Relaxed surfaces of CaY3 (P63/mmc)

Miller indices refer to the conventional cell with roughly a = 7.4 Å, c = 6.0 Å. A slab's termination, or an adsorbate's site, needn't be the most stable one. Unless it was free, the lattice is the bulk crystal's, which may come from another functional.

A (10-10) slab (8 Ca and 24 Y atoms), relaxed in r2SCAN:
32
Lattice="7.3789 0 0 0 11.875 0 0 0 25.9505" pbc="T T F"
Ca 0 4.417 7.63
Ca 0 10.355 7.63
Y 3.689 4.407 7.853
Y 3.689 10.344 7.853
Y 1.882 1.476 8.825
Y 5.497 1.476 8.825
Y 1.882 7.414 8.825
Y 5.497 7.414 8.825
Y 1.841 4.42 10.796
Y 5.538 4.42 10.796
Y 1.841 10.357 10.796
Y 5.538 10.357 10.796
Ca 0 1.466 11.913
Y 3.689 1.493 11.874
Ca 0 7.404 11.913
Y 3.689 7.431 11.874
Ca 3.689 4.471 14.038
Ca 3.689 10.409 14.038
Y 0 4.444 14.077
Y 0 10.382 14.077
Y 1.849 1.518 15.155
Y 5.53 1.518 15.155
Y 1.849 7.455 15.155
Y 5.53 7.455 15.155
Y 1.807 4.461 17.125
Y 5.572 4.461 17.125
Y 1.807 10.399 17.125
Y 5.572 10.399 17.125
Y 0 1.531 18.098
Y 0 7.468 18.098
Ca 3.689 1.52 18.321
Ca 3.689 7.458 18.321

A (10-10) slab with H added as an adsorbate (8 Ca, 1 H and 24 Y atoms, net moment 0.9 μB), relaxed in r2SCAN with the first 16 atoms held:
33
Lattice="7.3789 0 0 0 11.875 0 0 0 25.9505" pbc="T T F"
Ca 0 4.417 6.38
Ca 0 10.355 6.38
Y 3.689 4.407 6.603
Y 3.689 10.344 6.603
Y 1.882 1.476 7.575
Y 5.497 1.476 7.575
Y 1.882 7.414 7.575
Y 5.497 7.414 7.575
Y 1.841 4.42 9.546
Y 5.538 4.42 9.546
Y 1.841 10.357 9.546
Y 5.538 10.357 9.546
Y 3.689 1.493 10.624
Y 3.689 7.431 10.624
Ca 0 1.466 10.663
Ca 0 7.404 10.663
Y 0 4.454 12.815
Ca 3.689 4.473 12.794
Y 0 10.38 12.821
Ca 3.689 10.409 12.785
Y 1.846 1.519 13.901
Y 5.533 1.519 13.901
Y 1.848 7.457 13.904
Y 5.531 7.457 13.904
Y 1.773 4.438 15.901
Y 5.606 4.438 15.901
Y 1.811 10.415 15.864
Y 5.568 10.415 15.864
Y 0 7.518 16.838
Y 0 1.611 16.859
Ca 3.689 1.509 17.07
Ca 3.689 7.444 17.065
H 0 3.847 17.165

A (10-10) slab with H added as an adsorbate (8 Ca, 1 H and 24 Y atoms, net moment 1 μB), relaxed in r2SCAN with the first 16 atoms held:
33
Lattice="7.3789 0 0 0 11.875 0 0 0 25.9505" pbc="T T F"
Ca 0 4.417 6.38
Ca 0 10.355 6.38
Y 3.689 4.407 6.603
Y 3.689 10.344 6.603
Y 1.882 1.476 7.575
Y 5.497 1.476 7.575
Y 1.882 7.414 7.575
Y 5.497 7.414 7.575
Y 1.841 4.42 9.546
Y 5.538 4.42 9.546
Y 1.841 10.357 9.546
Y 5.538 10.357 9.546
Y 3.689 1.493 10.624
Y 3.689 7.431 10.624
Ca 0 1.466 10.663
Ca 0 7.404 10.663
Y 0 4.453 12.834
Ca 3.689 4.478 12.768
Y 0 10.379 12.829
Ca 3.689 10.409 12.78
Y 1.854 1.524 13.89
Y 5.525 1.524 13.89
Y 1.86 7.458 13.907
Y 5.519 7.458 13.907
Y 1.867 4.447 15.912
Y 5.512 4.447 15.912
Y 1.816 10.426 15.87
Y 5.563 10.426 15.87
Y 0 1.52 16.838
Y 0 7.452 16.831
Ca 3.689 1.646 17.074
Ca 3.689 7.48 17.081
H 3.689 4.074 17.154
